Relaxed structures from a DFT study of these cases:
- the Mo-B pair (Mo on Cu's site and interstitial B) in Cu (Fm-3m); 108-site supercell
- Mo on Cu's site in Cu (Fm-3m); 108-site supercell
- interstitial B in Cu (Fm-3m); 108-site supercell

They can include metastable forms, forms that only their symmetry keeps from distorting, and reference structures, such as a clean host or a free molecule. Many lattices were held, and may come from another functional. Learned potentials proposed many of the starting structures, and made any amorphous part.

A supercell with Mo in place of Cu (107 Cu and 1 Mo atoms, net moment 0.1 μB), relaxed in r2SCAN:
108
Lattice="0 0 10.7158 10.7158 0 0 0 10.7158 0" pbc="T T T"
Cu 0.007 0 0
Cu 3.565 0 0
Mo 7.144 0 0
Cu 1.786 1.789 0
Cu 5.324 1.82 0
Cu 8.964 1.82 0
Cu 0.015 3.587 0
Cu 3.557 3.587 0
Cu 7.144 3.579 0
Cu 1.786 5.358 0
Cu 5.355 5.358 0
Cu 8.933 5.358 0
Cu 0.015 7.129 0
Cu 3.557 7.129 0
Cu 7.144 7.137 0
Cu 1.786 8.927 0
Cu 5.324 8.896 0
Cu 8.964 8.896 0
Cu 1.786 0 1.789
Cu 5.324 0 1.82
Cu 8.964 0 1.82
Cu 0.012 1.796 1.796
Cu 3.56 1.796 1.796
Cu 7.144 1.82 1.82
Cu 1.786 3.579 1.792
Cu 5.348 3.584 1.796
Cu 8.94 3.584 1.796
Cu 0.007 5.358 1.792
Cu 3.565 5.358 1.792
Cu 7.144 5.358 1.789
Cu 1.786 7.137 1.792
Cu 5.348 7.132 1.796
Cu 8.94 7.132 1.796
Cu 0.012 8.92 1.796
Cu 3.56 8.92 1.796
Cu 7.144 8.896 1.82
Cu 0.015 0 3.587
Cu 3.557 0 3.587
Cu 7.144 0 3.579
Cu 1.786 1.792 3.579
Cu 5.348 1.796 3.584
Cu 8.94 1.796 3.584
Cu 0.005 3.577 3.577
Cu 3.567 3.577 3.577
Cu 7.144 3.587 3.587
Cu 1.786 5.358 3.577
Cu 5.352 5.358 3.579
Cu 8.936 5.358 3.579
Cu 0.005 7.139 3.577
Cu 3.567 7.139 3.577
Cu 7.144 7.129 3.587
Cu 1.786 8.924 3.579
Cu 5.348 8.92 3.584
Cu 8.94 8.92 3.584
Cu 1.786 0 5.358
Cu 5.355 0 5.358
Cu 8.933 0 5.358
Cu 0.007 1.792 5.358
Cu 3.565 1.792 5.358
Cu 7.144 1.789 5.358
Cu 1.786 3.577 5.358
Cu 5.352 3.579 5.358
Cu 8.936 3.579 5.358
Cu 0.005 5.358 5.358
Cu 3.567 5.358 5.358
Cu 7.144 5.358 5.358
Cu 1.786 7.139 5.358
Cu 5.352 7.137 5.358
Cu 8.936 7.137 5.358
Cu 0.007 8.924 5.358
Cu 3.565 8.924 5.358
Cu 7.144 8.927 5.358
Cu 0.015 0 7.129
Cu 3.557 0 7.129
Cu 7.144 0 7.137
Cu 1.786 1.792 7.137
Cu 5.348 1.796 7.132
Cu 8.94 1.796 7.132
Cu 0.005 3.577 7.139
Cu 3.567 3.577 7.139
Cu 7.144 3.587 7.129
Cu 1.786 5.358 7.139
Cu 5.352 5.358 7.137
Cu 8.936 5.358 7.137
Cu 0.005 7.139 7.139
Cu 3.567 7.139 7.139
Cu 7.144 7.129 7.129
Cu 1.786 8.924 7.137
Cu 5.348 8.92 7.132
Cu 8.94 8.92 7.132
Cu 1.786 0 8.927
Cu 5.324 0 8.896
Cu 8.964 0 8.896
Cu 0.012 1.796 8.92
Cu 3.56 1.796 8.92
Cu 7.144 1.82 8.896
Cu 1.786 3.579 8.924
Cu 5.348 3.584 8.92
Cu 8.94 3.584 8.92
Cu 0.007 5.358 8.924
Cu 3.565 5.358 8.924
Cu 7.144 5.358 8.927
Cu 1.786 7.137 8.924
Cu 5.348 7.132 8.92
Cu 8.94 7.132 8.92
Cu 0.012 8.92 8.92
Cu 3.56 8.92 8.92
Cu 7.144 8.896 8.896

A supercell with Mo in place of Cu and interstitial B (1 B, 107 Cu and 1 Mo atoms), relaxed in r2SCAN:
109
Lattice="0 0 10.7158 10.7158 0 0 0 10.7158 0" pbc="T T T"
Cu 1.786 0 1.781
Cu 5.178 0 1.801
Cu 9.11 0 1.801
Cu 0.037 1.82 1.792
Cu 3.535 1.82 1.792
Cu 7.144 1.966 1.801
Cu 1.786 3.591 1.792
Cu 5.324 3.609 1.792
Cu 8.964 3.609 1.792
Cu 0.019 5.358 1.792
Cu 3.553 5.358 1.792
Cu 7.144 5.358 1.781
Cu 1.786 7.125 1.792
Cu 5.324 7.107 1.792
Cu 8.964 7.107 1.792
Cu 7.144 8.75 1.801
Cu 0.037 8.896 1.792
Cu 3.535 8.896 1.792
B 7.144 0 1.895
Cu 0.035 0 3.601
Cu 3.537 0 3.601
Cu 1.786 1.801 3.585
Cu 5.349 1.795 3.595
Cu 8.938 1.795 3.595
Cu 0.005 3.577 3.58
Cu 3.567 3.577 3.58
Cu 7.144 3.607 3.601
Cu 1.786 5.358 3.58
Cu 5.343 5.358 3.585
Cu 8.945 5.358 3.585
Cu 0.005 7.139 3.58
Cu 3.567 7.139 3.58
Cu 7.144 7.109 3.601
Cu 1.786 8.915 3.585
Cu 5.349 8.921 3.595
Cu 8.938 8.921 3.595
Cu 7.144 0 3.813
Cu 1.786 0 5.361
Cu 5.317 0 5.409
Cu 8.97 0 5.409
Cu 0.011 1.799 5.362
Cu 3.561 1.799 5.362
Cu 7.144 1.826 5.409
Cu 1.786 3.582 5.356
Cu 5.345 3.583 5.362
Cu 8.943 3.583 5.362
Cu 0.01 5.358 5.356
Cu 3.562 5.358 5.356
Cu 7.144 5.358 5.361
Cu 1.786 7.134 5.356
Cu 5.345 7.133 5.362
Cu 8.943 7.133 5.362
Cu 0.011 8.917 5.362
Cu 3.561 8.917 5.362
Cu 7.144 8.889 5.409
Cu 0.04 0 7.128
Cu 3.532 0 7.128
Cu 1.786 1.803 7.134
Cu 5.335 1.809 7.141
Cu 8.953 1.809 7.141
Cu 0.013 3.585 7.135
Cu 3.559 3.585 7.135
Cu 7.144 3.612 7.128
Cu 1.786 5.358 7.133
Cu 5.341 5.358 7.134
Cu 8.947 5.358 7.134
Cu 0.013 7.131 7.135
Cu 3.559 7.131 7.135
Cu 7.144 7.104 7.128
Cu 1.786 8.913 7.134
Cu 5.335 8.907 7.141
Cu 8.953 8.907 7.141
Cu 7.144 0 7.155
Cu 1.786 0 8.917
Cu 5.278 0 8.871
Cu 9.009 0 8.871
Cu 0.027 1.808 8.911
Cu 3.545 1.808 8.911
Cu 7.144 1.866 8.871
Cu 1.786 3.587 8.919
Cu 5.336 3.598 8.911
Cu 8.952 3.598 8.911
Cu 0.015 5.358 8.919
Cu 3.557 5.358 8.919
Cu 7.144 5.358 8.917
Cu 1.786 7.129 8.919
Cu 5.336 7.117 8.911
Cu 8.952 7.117 8.911
Cu 0.027 8.908 8.911
Cu 3.545 8.908 8.911
Cu 7.144 8.85 8.871
Mo 7.144 0 10.596
Cu 0.029 0 10.689
Cu 3.543 0 10.689
Cu 1.786 1.799 10.706
Cu 5.309 1.835 10.687
Cu 8.978 1.835 10.687
Cu 0.022 3.594 10.71
Cu 3.55 3.594 10.71
Cu 7.144 3.601 10.689
Cu 1.786 5.358 10.71
Cu 5.345 5.358 10.706
Cu 8.943 5.358 10.706
Cu 0.022 7.122 10.71
Cu 3.55 7.122 10.71
Cu 7.144 7.115 10.689
Cu 1.786 8.917 10.706
Cu 5.309 8.881 10.687
Cu 8.978 8.881 10.687

A supercell with Mo in place of Cu and interstitial B (1 B, 107 Cu and 1 Mo atoms), relaxed in r2SCAN:
109
Lattice="0 0 10.7158 10.7158 0 0 0 10.7158 0" pbc="T T T"
Cu 5.378 1.766 0.019
Mo 7.301 10.559 0.157
B 8.623 9.237 1.479
Cu 1.779 0.008 1.783
Cu 5.29 0.014 1.82
Cu 3.553 1.802 1.788
Cu 0.105 1.897 1.8
Cu 7.13 1.854 1.82
Cu 1.812 3.603 1.785
Cu 5.342 3.591 1.788
Cu 8.944 3.591 1.8
Cu 3.541 5.332 1.785
Cu 0.004 5.362 1.788
Cu 7.136 5.365 1.783
Cu 5.247 7.039 1.8
Cu 1.782 7.139 1.788
Cu 8.917 7.154 1.773
Cu 3.553 8.916 1.8
Cu 10.706 8.943 1.773
Cu 9.1 0.332 1.956
Cu 6.811 8.759 1.956
Cu 7.131 0.013 3.549
Cu 0.064 0.037 3.635
Cu 3.543 0.016 3.593
Cu 1.809 1.811 3.595
Cu 5.341 1.803 3.577
Cu 0.024 3.602 3.596
Cu 3.569 3.575 3.586
Cu 7.128 3.601 3.593
Cu 5.333 5.335 3.595
Cu 1.786 5.358 3.581
Cu 8.932 5.362 3.576
Cu 0.003 7.141 3.575
Cu 3.542 7.12 3.596
Cu 7.107 7.08 3.635
Cu 1.782 8.928 3.576
Cu 8.917 8.943 3.562
Cu 8.943 1.897 3.677
Cu 5.247 8.916 3.677
Cu 1.806 0.013 5.378
Cu 5.354 0.015 5.363
Cu 8.927 0.008 5.351
Cu 0.023 1.811 5.381
Cu 3.58 1.794 5.376
Cu 7.128 1.79 5.363
Cu 1.801 3.576 5.373
Cu 5.35 3.564 5.376
Cu 8.929 3.603 5.384
Cu 3.568 5.343 5.373
Cu 7.131 5.338 5.378
Cu 0.009 5.358 5.358
Cu 1.786 7.135 5.358
Cu 5.333 7.121 5.381
Cu 8.932 7.139 5.354
Cu 0.004 8.928 5.354
Cu 3.541 8.93 5.384
Cu 7.136 8.932 5.351
Cu 0.021 0.016 7.115
Cu 7.143 0.001 7.134
Cu 8.931 1.802 7.125
Cu 0.014 3.575 7.141
Cu 1.801 5.343 7.14
Cu 8.929 5.332 7.113
Cu 0.024 7.12 7.114
Cu 3.569 7.13 7.141
Cu 7.128 7.123 7.115
Cu 1.812 8.93 7.113
Cu 5.342 8.928 7.125
Cu 8.944 8.916 7.125
Cu 3.583 0.01 7.155
Cu 1.804 1.794 7.152
Cu 5.365 1.779 7.164
Cu 3.583 3.561 7.155
Cu 7.134 3.561 7.155
Cu 5.35 5.34 7.152
Cu 8.943 7.039 8.819
Cu 0.105 8.916 8.819
Cu 1.791 0.015 8.926
Cu 8.964 0.014 8.862
Cu 0.006 1.803 8.913
Cu 3.592 1.779 8.937
Cu 7.163 1.766 8.949
Cu 1.804 3.564 8.922
Cu 5.365 3.552 8.937
Cu 8.931 3.591 8.914
Cu 0.023 5.335 8.905
Cu 3.58 5.34 8.922
Cu 7.128 5.353 8.926
Cu 1.809 7.121 8.905
Cu 5.341 7.138 8.913
Cu 3.553 8.928 8.914
Cu 7.13 8.896 8.862
Cu 5.378 10.697 8.949
Cu 9.1 8.759 10.383
Cu 3.562 0.001 10.715
Cu 10.693 0.013 10.703
Cu 1.791 1.79 10.7
Cu 8.964 1.854 10.702
Cu 0.021 3.601 10.7
Cu 3.583 3.561 10.705
Cu 7.143 3.582 10.715
Cu 1.806 5.338 10.703
Cu 5.354 5.353 10.7
Cu 8.927 5.365 10.708
Cu 0.064 7.08 10.678
Cu 3.543 7.123 10.7
Cu 7.131 7.167 10.703
Cu 1.779 8.932 10.708
Cu 5.29 8.896 10.702

A supercell with Mo in place of Cu and interstitial B (1 B, 107 Cu and 1 Mo atoms), relaxed in r2SCAN:
109
Lattice="0 0 10.7158 10.7158 0 0 0 10.7158 0" pbc="T T T"
Mo 7.164 0 0.024
Cu 10.669 0 0.044
Cu 1.778 1.79 0.007
Cu 5.341 1.836 0.015
Cu 8.957 1.834 0.015
Cu 0.01 3.591 0.008
Cu 3.559 3.611 0.026
Cu 7.15 3.584 0.007
Cu 1.775 5.358 0.012
Cu 5.367 5.358 0.013
Cu 8.934 5.358 0.009
Cu 0.01 7.125 0.008
Cu 3.559 7.104 0.026
Cu 7.15 7.132 0.007
Cu 1.778 8.926 0.007
Cu 5.341 8.88 0.015
Cu 8.957 8.882 0.015
Cu 3.594 0 0.139
Cu 1.768 0 1.813
Cu 8.956 0 1.842
Cu 0.007 1.801 1.801
Cu 3.563 1.816 1.822
Cu 7.149 1.83 1.828
Cu 1.78 3.58 1.794
Cu 5.354 3.593 1.804
Cu 8.941 3.591 1.802
Cu 0.003 5.358 1.798
Cu 3.563 5.358 1.805
Cu 7.151 5.358 1.795
Cu 1.78 7.136 1.794
Cu 5.354 7.123 1.804
Cu 8.941 7.125 1.802
Cu 0.007 8.914 1.801
Cu 3.563 8.9 1.822
Cu 7.149 8.886 1.828
Cu 5.356 0 1.853
Cu 0.006 0 3.588
Cu 3.561 0 3.591
Cu 7.158 0 3.576
Cu 1.775 1.801 3.577
Cu 5.36 1.81 3.585
Cu 8.943 1.806 3.583
Cu 0.003 3.581 3.577
Cu 3.563 3.589 3.576
Cu 7.152 3.594 3.586
Cu 1.776 5.358 3.577
Cu 5.36 5.358 3.578
Cu 8.94 5.358 3.578
Cu 0.003 7.134 3.577
Cu 3.563 7.127 3.576
Cu 7.152 7.122 3.586
Cu 1.775 8.915 3.577
Cu 5.36 8.906 3.585
Cu 8.943 8.91 3.583
Cu 1.767 0 5.336
Cu 5.389 0 5.324
Cu 8.932 0 5.34
Cu 3.566 1.818 5.328
Cu 7.153 1.797 5.348
Cu 5.36 3.586 5.349
Cu 3.565 5.358 5.343
Cu 5.36 7.129 5.349
Cu 3.566 8.898 5.328
Cu 7.153 8.919 5.348
Cu 0.002 1.798 5.353
Cu 1.779 3.579 5.356
Cu 8.939 3.584 5.351
Cu 0.002 5.358 5.353
Cu 7.152 5.358 5.352
Cu 1.779 7.137 5.356
Cu 8.939 7.132 5.351
Cu 0.002 8.918 5.353
Cu 3.585 0 6.979
Cu 7.176 0 7.115
Cu 10.693 0 7.097
Cu 1.778 1.793 7.137
Cu 5.366 1.813 7.112
Cu 8.937 1.808 7.118
Cu 0 3.582 7.133
Cu 3.568 3.604 7.114
Cu 7.151 3.591 7.122
Cu 1.774 5.358 7.13
Cu 5.365 5.358 7.123
Cu 8.937 5.358 7.129
Cu 0 7.134 7.133
Cu 3.568 7.112 7.114
Cu 7.151 7.125 7.122
Cu 1.778 8.923 7.137
Cu 5.366 8.903 7.112
Cu 8.937 8.908 7.118
Cu 1.569 0 8.94
B 3.486 0 8.91
Cu 5.443 0 8.872
Cu 8.973 0 8.9
Cu 7.168 1.83 8.899
Cu 10.683 1.832 8.922
Cu 3.574 1.946 8.925
Cu 1.76 3.604 8.926
Cu 5.377 3.615 8.918
Cu 8.932 3.597 8.92
Cu 3.565 5.358 8.924
Cu 7.157 5.358 8.926
Cu 10.706 5.358 8.926
Cu 1.76 7.112 8.926
Cu 5.377 7.101 8.918
Cu 8.932 7.119 8.92
Cu 3.574 8.77 8.925
Cu 7.168 8.886 8.899
Cu 10.683 8.883 8.922
